Relaxed structures: R-3m LiCoO2(10-14) on F-43m InP(100)

2 cells of LiCoO2(10-14) on 2 of InP(100), with [20-2-1] along [001]; the film is strained by +5.0% and +4.3% in the plane and −2.9% along its normal. The learned potential PET-MAD placed the film on the substrate, for up to three pairs of terminations. DFT then relaxed up to 6 Å on each side of the interface, with the rest of the substrate held and the rest of the film rigid, and the same atoms of each slab alone.

The interface (18 Co, 16 In, 18 Li, 36 O and 16 P atoms), relaxed in r2SCAN+rVV10:
104
Lattice="4.162 4.162 0 -4.162 4.162 0 0 0 53.76" pbc="T T F"
In -0.001 0.005 7.374
P 0.001 2.387 7.581
P 0.001 5.946 7.579
In -2.08 6.242 9.134
In 2.078 6.242 9.135
P -2.088 4.161 10.622
P 2.088 4.16 10.623
In 0 0 12.086
In 0 4.162 12.086
P 0 2.081 13.557
P 0 6.243 13.557
In -2.081 2.081 15.029
In 2.081 2.081 15.029
P -2.081 4.162 16.5
P 2.081 4.162 16.5
In 0 0 17.972
In 0 4.162 17.972
P 0 2.081 19.444
P 0 6.243 19.444
In -2.081 2.081 20.915
In 2.081 2.081 20.915
P -2.081 4.162 22.386
P 2.081 4.162 22.386
In 0 0 23.858
In 0 4.162 23.858
P 0.003 2.096 25.324
P -0.007 6.227 25.326
In 2.079 2.087 26.821
In 2.079 6.226 26.8
P 2.479 4.17 28.259
P -2.313 4.147 28.391
In 0.103 4.124 28.723
Co -2.228 4.121 30.822
O 1.791 1.892 30.895
O -0.228 3.974 30.851
Li 2.053 4.205 30.927
O 0.021 0.094 31.005
Co -0.08 2.01 30.97
O -2.054 2.164 30.958
Li -0.303 6.358 30.982
O -0.236 1.946 32.8
Li 1.976 2.061 32.848
O -2.281 4.028 32.78
Li -0.102 4.209 32.817
Co 2.001 6.25 32.84
Co 4.093 4.166 32.87
O 2.144 4.299 32.898
O 0.059 6.389 32.895
Li -0.084 2.113 34.806
O 2.149 2.235 34.819
O 3.964 4.047 34.771
Li -2.149 4.171 34.779
Co 2.016 4.182 34.787
O 0.07 4.314 34.816
O 1.882 6.131 34.757
Co -0.065 6.262 34.789
Co 2.03 2.114 36.715
O 0.086 2.246 36.747
O 1.893 4.063 36.683
Co -0.052 4.195 36.715
Li 4.113 4.195 36.714
O -1.995 4.327 36.747
O -0.188 6.144 36.683
Li 2.032 6.277 36.714
O 1.906 1.995 38.615
Co -0.039 2.127 38.647
O -0.175 4.076 38.615
Co -2.12 4.208 38.647
Li 2.045 4.208 38.645
Li -0.036 6.289 38.645
O 0.098 0.177 38.678
O -1.983 2.259 38.678
O -0.162 2.007 40.546
O -2.243 4.088 40.546
Co -0.026 0.059 40.578
Co -2.107 2.14 40.578
Li 2.057 2.14 40.576
Li -0.024 4.221 40.576
O 2.192 4.352 40.61
O 0.111 6.433 40.61
Li -0.011 2.153 42.508
O 2.205 2.284 42.541
O 4.013 4.101 42.477
Li -2.092 4.234 42.508
Co 2.068 4.234 42.509
O 0.124 4.365 42.541
O 1.932 6.182 42.477
Co -0.013 6.315 42.509
O 1.951 4.116 44.41
O -0.13 6.197 44.41
Co 2.091 2.175 44.454
O 0.158 2.323 44.502
Li 4.115 4.194 44.457
Co 0.01 4.256 44.454
O -1.923 4.404 44.502
Li 2.034 6.275 44.457
O 1.956 2.041 46.348
Co -0.001 2.167 46.309
O -0.125 4.122 46.348
Co -2.082 4.248 46.309
O 0.163 0.248 46.375
O -1.918 2.329 46.375
Li 2.205 4.351 46.397
Li 0.124 6.432 46.397

The strained slab of R-3m LiCoO2(10-14) alone (18 Co, 18 Li and 36 O atoms), relaxed in r2SCAN+rVV10:
72
Lattice="4.162 4.162 0 -4.162 4.162 0 0 0 28.8" pbc="T T F"
O 0.065 0.137 6.711
O 1.848 1.921 6.666
Co -0.062 2.092 6.736
O -2.016 2.218 6.711
O -0.233 4.002 6.666
Li 1.9 4.063 6.663
Co -2.143 4.173 6.736
Li -0.181 6.144 6.663
O -0.22 1.933 8.556
Li 2.054 2.129 8.591
O -2.301 4.014 8.556
Li -0.027 4.21 8.591
Co 4.09 4.162 8.596
O 2.146 4.3 8.641
Co 2.009 6.243 8.596
O 0.065 6.381 8.641
Li -0.056 2.096 10.545
O 3.972 4.045 10.506
Li -2.137 4.177 10.545
Co 2.027 4.181 10.537
O 1.891 6.126 10.506
Co -0.054 6.262 10.537
O 2.161 2.234 10.571
O 0.08 4.315 10.571
O 1.907 4.064 12.435
O -0.174 6.145 12.435
Li -0.036 0.035 12.465
Li -2.117 2.116 12.465
Co 2.043 2.116 12.467
O 0.099 2.247 12.498
Co -0.038 4.197 12.467
O -1.982 4.328 12.498
O 0.112 0.179 14.43
O 1.92 1.996 14.366
Co -0.025 2.128 14.398
O -1.969 2.26 14.43
O -0.161 4.077 14.366
Co -2.106 4.209 14.398
Li 2.058 4.21 14.396
Li -0.023 6.291 14.396
Co -0.012 0.06 16.329
O -0.148 2.009 16.297
Co -2.093 2.141 16.329
Li 2.071 2.142 16.328
O -2.229 4.09 16.297
Li -0.01 4.223 16.328
O 2.206 4.354 16.361
O 0.125 6.435 16.361
O 4.027 4.103 18.228
O 1.945 6.184 18.228
Li 0.003 2.154 18.259
O 2.219 2.286 18.292
Li -2.078 4.236 18.259
Co 2.082 4.235 18.26
O 0.138 4.367 18.292
Co 0.001 6.316 18.26
Li -0.034 0.034 20.209
Li -2.115 2.115 20.209
Co 2.104 2.176 20.205
O 1.964 4.117 20.161
Co 0.023 4.257 20.205
O -0.116 6.198 20.161
O 0.171 2.325 20.253
O -1.91 4.406 20.253
O 0.177 0.25 22.126
O 1.97 2.043 22.099
Co 0.012 2.168 22.061
O -1.904 2.331 22.126
O -0.111 4.124 22.099
Co -2.069 4.249 22.061
Li 2.219 4.352 22.148
Li 0.138 6.433 22.148

The interface (18 Co, 16 In, 18 Li, 36 O and 16 P atoms), relaxed in r2SCAN+rVV10:
104
Lattice="4.162 4.162 0 -4.162 4.162 0 0 0 53.76" pbc="T T F"
P 0.004 6.188 6.536
In -1.606 6.25 8.359
In 1.603 6.253 8.369
P -2.086 4.17 9.77
P 2.081 4.167 9.767
In -0.003 0.025 11.265
In -0.002 4.137 11.261
P 0 2.081 12.73
P 0 6.243 12.73
In -2.081 2.081 14.201
In 2.081 2.081 14.201
P -2.081 4.162 15.673
P 2.081 4.162 15.673
In 0 0 17.144
In 0 4.162 17.144
P 0 2.081 18.616
P 0 6.243 18.616
In -2.081 2.081 20.087
In 2.081 2.081 20.087
P -2.081 4.162 21.559
P 2.081 4.162 21.559
In 0 0 23.03
In 0 4.162 23.03
P 0 2.081 24.502
P 0 6.243 24.502
In -2.049 2.095 25.983
In 2.045 2.109 25.989
P -2.131 4.179 27.446
P 2.08 4.189 27.471
In -0.045 4.71 28.84
In -0.011 7.887 28.968
P -0.394 2.178 30.049
O 0.223 2.141 31.617
Co -1.769 2.276 31.729
O -1.935 4.214 31.709
Co -3.843 4.304 31.707
Li 0.453 4.436 31.818
O 2.513 4.487 31.816
Li -1.62 6.223 31.762
O 0.457 6.544 31.806
O -3.952 4.244 33.621
O -1.88 2.168 33.693
Li 0.334 2.272 33.732
Li -1.755 4.299 33.679
Co 2.429 4.378 33.691
O 0.483 4.508 33.735
Co 0.346 6.459 33.69
O -1.608 6.594 33.718
Li -1.737 2.295 35.636
O 2.305 4.248 35.601
Li -3.815 4.368 35.633
Co 0.356 4.388 35.628
O 0.214 6.337 35.596
Co -1.727 6.467 35.622
O 0.491 2.441 35.66
O -1.591 4.523 35.658
O 0.233 4.269 37.521
O -1.848 6.35 37.521
Co 0.369 2.32 37.553
O -1.575 2.452 37.585
Co -1.712 4.401 37.553
Li 2.452 4.401 37.552
O -3.656 4.533 37.585
Li 0.371 6.482 37.552
O 0.246 2.201 39.453
Co -1.699 2.333 39.485
O -1.835 4.282 39.453
Co -3.78 4.414 39.485
Li 0.384 4.414 39.483
O 2.6 4.545 39.516
Li -1.697 6.495 39.483
O 0.519 6.627 39.516
O -1.822 2.213 41.384
Li 0.397 2.346 41.414
O -3.903 4.295 41.384
Li -1.684 4.427 41.414
Co 2.476 4.427 41.416
O 0.532 4.558 41.448
Co 0.395 6.508 41.416
O -1.549 6.639 41.448
Li -1.671 2.359 43.346
O 2.353 4.307 43.315
Li -3.752 4.44 43.346
Co 0.408 4.44 43.347
O 0.271 6.388 43.315
Co -1.673 6.521 43.347
O 0.545 2.49 43.379
O -1.536 4.571 43.379
O 0.291 4.322 45.248
O -1.79 6.403 45.248
Co 0.43 2.381 45.292
O -1.503 2.529 45.34
Li 2.454 4.4 45.295
Co -1.651 4.462 45.292
O -3.584 4.61 45.34
Li 0.373 6.481 45.295
Co -1.662 2.373 47.148
Co -3.743 4.454 47.148
O 0.296 2.247 47.186
O -1.785 4.328 47.186
Li 0.545 4.557 47.235
O 2.665 4.616 47.213
Li -1.536 6.638 47.235
O 0.584 6.697 47.213
